Relaxed surfaces of Bi6CeO12 (P1)

Miller indices refer to the conventional cell with roughly a = 6.8 Å, b = 6.7 Å, c = 6.7 Å, alpha = 99.6°, beta = 99.6°, gamma = 99.7°. A slab's termination, or an adsorbate's site, needn't be the most stable one. Unless it was free, the lattice is the bulk crystal's, which may come from another functional.

A (1-10) slab (12 Bi, 2 Ce and 24 O atoms), relaxed in r2SCAN with the first 17 atoms held:
38
Lattice="6.7596 0 0 2.136 8.352 0 0 0 25.3975" pbc="T T F"
O 2.464 4.229 10.703
Bi 3.293 1.869 10.858
O 0.587 1.637 11.233
O 5.273 5.874 11.324
Bi 6.744 3.716 11.576
O 2.342 7.171 11.76
O 4.742 3.023 12.154
Bi 3.382 5.357 12.341
Bi 6.572 7.278 13.057
O 3.087 1.235 13.455
O 7.594 5.428 13.585
Bi 1.081 0.523 13.825
O 4.739 6.77 14.097
O 7.012 2.576 14.155
Ce 4.567 2.421 14.531
O 5.386 0.1 14.692
O 3.014 3.979 14.771
Bi 5.595 3.017 7.909
O 6.506 1.209 8.348
O 4.295 5.476 8.294
Bi 2.353 4.67 8.622
O 3.812 2.665 8.881
O 8.16 6.61 8.999
O 6.566 4.167 9.379
Ce 5.718 6.639 9.37
O 4.206 8.138 9.59
Bi 0.028 0.006 10.016
O 4.691 0.114 10.477
Bi 7.755 4.237 15.36
O 5.666 4.355 15.598
O 1.274 0.18 15.956
Bi 4.323 6.006 16.068
O 1.565 5.983 16.351
O 4.061 1.693 16.518
Bi 7.639 7.941 16.78
O 1.272 3.021 16.998
O 5.677 7.297 17.119
Bi 2.274 1.241 17.461

A (10-1) slab (18 Bi, 3 Ce and 36 O atoms), relaxed in r2SCAN with the first 23 atoms held:
57
Lattice="6.7806 0 0 -2.4915 8.5286 0 0 0 30.4052" pbc="T T F"
O 1.961 3.141 11.996
Bi 3.219 5.419 12.332
Bi -0.062 7.381 12.932
O 3.662 1.119 13.338
O -0.912 5.348 13.329
Bi 5.716 0.49 13.715
O -0.548 2.704 13.838
O 1.812 6.969 14.002
Bi 2.236 2.332 14.432
O -1.12 8.303 14.575
O 3.598 4.013 14.691
Bi -1.149 4.243 15.166
O 0.868 4.496 15.671
O 5.778 0.114 15.944
Bi 2.245 6.144 15.984
O 5.031 5.894 16.325
O 2.634 1.498 16.457
Ce -1.253 8.011 16.732
O 5.465 3.042 16.887
O 0.822 7.378 17.138
Bi 4.572 1.128 17.473
Bi 1.29 3.09 18.074
O 2.522 5.356 18.48
Bi 1.135 3.039 7.945
O 0.322 1.178 8.425
O 2.341 5.393 8.358
Bi 4.323 4.787 8.686
O 2.949 2.713 8.898
O -1.842 6.778 9.122
Bi 0.943 6.684 9.316
O 0.066 4.02 9.445
O 2.231 8.342 9.777
Bi -2.476 8.513 10.076
O 2.04 0.179 10.698
Bi 3.462 1.794 10.792
O 4.435 4.385 10.806
O 6.198 1.614 11.34
O 1.253 5.845 11.277
Ce -0.077 3.732 11.604
O 4.094 7.375 11.906
O 0.434 1.067 18.495
Bi 4.556 4.783 18.814
O -1.699 6.933 18.996
O 3.121 2.656 19.308
Bi 1.07 6.667 19.548
O 0.18 4.126 19.617
O 2.432 8.33 19.805
Bi -2.311 8.486 20.327
O 2.214 0.129 20.753
Bi 3.505 1.754 21.167
O 4.666 4.468 21.193
O -0.357 1.753 21.303
O 1.516 5.705 21.576
Ce 0.2 3.734 21.66
O 4.137 7.317 22.005
O 2.118 3.074 22.221
Bi 3.377 5.466 22.525

A (111) slab (24 Bi, 4 Ce and 48 O atoms), relaxed in r2SCAN with the first 32 atoms held:
76
Lattice="10.2861 0 0 -4.9544 9.0868 0 0 0 27.4488" pbc="T T F"
O 3.951 4.497 11.471
O 7.046 3.347 11.634
O 4.392 1.061 11.727
Bi 6.623 1.247 12.04
Bi 2.892 2.634 12.048
Bi 5.987 5.197 12.031
Bi 0.003 0.012 12.127
Bi -0.735 3.911 12.212
Bi 2.371 6.464 12.238
Ce -1.4 7.89 12.216
O 0.754 7.864 12.547
O -1.853 5.77 12.628
O 1.259 4.638 12.747
O 1.84 0.283 13.223
O 9.151 1.34 13.296
O 4.789 7.446 13.293
O 6.501 1.832 14.237
O 3.47 2.731 14.16
O 5.709 4.79 14.153
O -1.144 7.597 14.652
O 1.951 6.448 14.815
O -0.703 4.162 14.908
Bi 1.528 4.347 15.222
Bi -2.203 5.735 15.229
Bi 0.892 8.298 15.212
Bi 5.194 3.112 15.308
Bi 2.23 0.478 15.419
Ce 8.745 1.903 15.397
Bi 4.456 7.011 15.394
O 0.614 1.878 15.728
O 3.338 8.87 15.81
O -3.836 7.739 15.929
O -1.532 5.358 7.834
O 0.513 7.857 7.824
O 1.727 4.9 7.932
O 1.673 0.195 8.452
O 9.068 1.534 8.601
Bi 0.893 2.072 8.847
Bi 0.22 6.028 8.759
O 4.535 6.982 8.771
Bi -3.641 7.209 8.913
Bi 3.079 8.798 8.874
Bi 4.448 0.319 8.952
Bi 7.836 3.715 8.957
Ce 3.643 4.853 9.161
O 5.991 4.812 9.365
O 3.122 2.857 9.482
O 6.335 0.932 9.708
O -0.945 7.556 10.024
O -0.698 4.463 10.107
O 1.85 6.235 10.15
O 0.606 1.712 10.981
O -3.628 7.761 11.027
O 3.602 8.716 10.974
O 6.975 3.527 16.438
O 3.946 4.437 16.394
O 4.643 1.443 16.543
O -1.632 6.095 17.33
O 1.156 4.659 17.438
O 0.881 7.757 17.369
O 8.996 2.115 17.68
O 2.243 0.269 17.84
O 4.207 7.076 17.831
Bi -3.147 7.382 18.326
Bi 0.653 2.713 18.393
Bi 2.699 8.465 18.353
Ce 3.662 4.992 18.517
Bi 4.265 1.134 18.648
Bi 7.349 3.485 18.601
Bi 0.08 6.138 18.714
O 6.376 1.707 18.948
O 3.173 2.933 18.971
O 5.599 4.813 19.024
O 1.971 6.621 19.484
O -0.244 4.295 19.61
O -1.277 7.372 19.602

A (-321) slab (36 Bi, 6 Ce and 72 O atoms), relaxed in r2SCAN with the first 48 atoms held:
114
Lattice="9.5464 0 0 3.5014 15.7284 0 0 0 29.502" pbc="T T F"
Bi 6.725 14.623 11.81
O 2.872 10.226 12.112
O 10.188 12.126 12.105
O 7.642 10.167 12.152
O 5.429 12.138 12.248
O 4.406 4.632 13.233
O 2.126 6.409 13.305
O 6.961 6.603 13.47
O 5.443 9.355 13.527
O 9.198 4.585 13.635
Bi 3.088 2.162 13.732
Bi 6.548 11.152 13.728
Ce 9.868 13.527 13.745
Bi 3.568 15.596 13.731
Bi 6.498 4.467 13.791
Bi 9.562 6.746 13.79
Bi 3.233 8.871 13.782
O 10.314 9.316 13.776
O 7.753 12.877 13.769
O 12.295 13.088 13.76
O 7.415 0.011 14.132
O 2.645 0.07 14.092
O 9.961 1.97 14.086
O 5.201 1.982 14.229
O 7.68 10.204 15.214
O 5.4 11.982 15.286
O 10.235 12.175 15.451
O 8.717 14.927 15.507
O 2.926 10.158 15.615
Bi 6.321 0.996 15.708
O 7.526 2.721 15.75
O 2.522 2.933 15.741
Ce 9.64 3.371 15.726
Bi 3.341 5.44 15.711
Bi 6.362 7.734 15.712
Bi 9.772 10.039 15.771
Bi 3.29 12.318 15.77
Bi 6.507 14.443 15.763
O 4.041 14.889 15.757
O 5.919 5.643 16.073
O 10.689 5.583 16.113
O 3.689 7.543 16.066
O 8.475 7.555 16.209
O 7.453 0.048 17.194
O 5.173 1.826 17.266
O 0.461 2.019 17.431
O 8.489 4.771 17.487
Bi 9.636 13.307 17.692
Bi 6.373 1.227 7.938
Bi 6.681 14.908 7.905
O 3.59 1.21 8.224
O 9.379 14.982 8.213
O 4.66 14.978 8.357
O 8.353 1.134 8.487
Bi 9.524 0.069 9.827
O 5.778 1.972 9.826
Bi 6.585 4.572 9.841
Bi 9.703 13.642 9.844
O 7.269 14.169 9.765
Bi 9.598 6.696 9.87
Ce 3.26 2.429 9.956
O 11.755 14.133 9.99
O 1.191 1.828 10.069
O 4.418 4.562 10.24
O 9.047 4.733 10.161
O 6.844 6.65 10.238
O 2.069 6.489 10.288
O 4.614 14.876 11.379
O 8.454 0.974 11.471
O 3.701 1.079 11.573
O 2.209 3.79 11.614
Bi 9.557 3.26 11.735
Bi 3.286 5.628 11.728
O 9.06 7.52 11.745
O 9.394 14.771 11.655
O 6.973 3.781 11.752
Bi 9.9 10.042 11.827
Bi 3.362 12.303 11.796
Bi 6.336 1.219 11.861
O 4.48 7.333 11.896
Ce 6.513 7.986 11.862
O 2.785 0.023 17.588
Bi 6.563 10.928 17.635
Bi 3.08 2.204 17.664
Bi 6.405 4.305 17.7
O 3.712 4.689 17.741
Bi 9.588 6.561 17.735
O 10.753 8.354 17.704
O 5.819 8.532 17.741
Ce 3.316 8.977 17.717
Bi 12.989 15.683 17.699
O 7.067 13.059 17.919
O 9.219 11.143 18.017
O 4.408 11.157 18.019
O 11.777 13.082 18.106
O 8.348 7.516 19.126
O 10.81 5.741 19.174
O 5.893 5.671 19.281
O 3.763 7.551 19.31
O 11.767 10.385 19.354
O 4.691 13.794 19.463
Ce 6.681 14.353 19.515
Bi 3.3 5.564 19.617
Bi 6.303 7.692 19.653
Bi 9.663 9.886 19.665
O 7.013 10.362 19.701
Bi 3.335 12.16 19.659
O 9.029 14.128 19.691
O 11.685 13.101 21.05
O 4.52 11.263 21.082
O 9.182 11.345 21.235
O 6.948 13.201 21.293
Bi 9.691 13.313 21.543
Bi 6.547 11.174 21.571
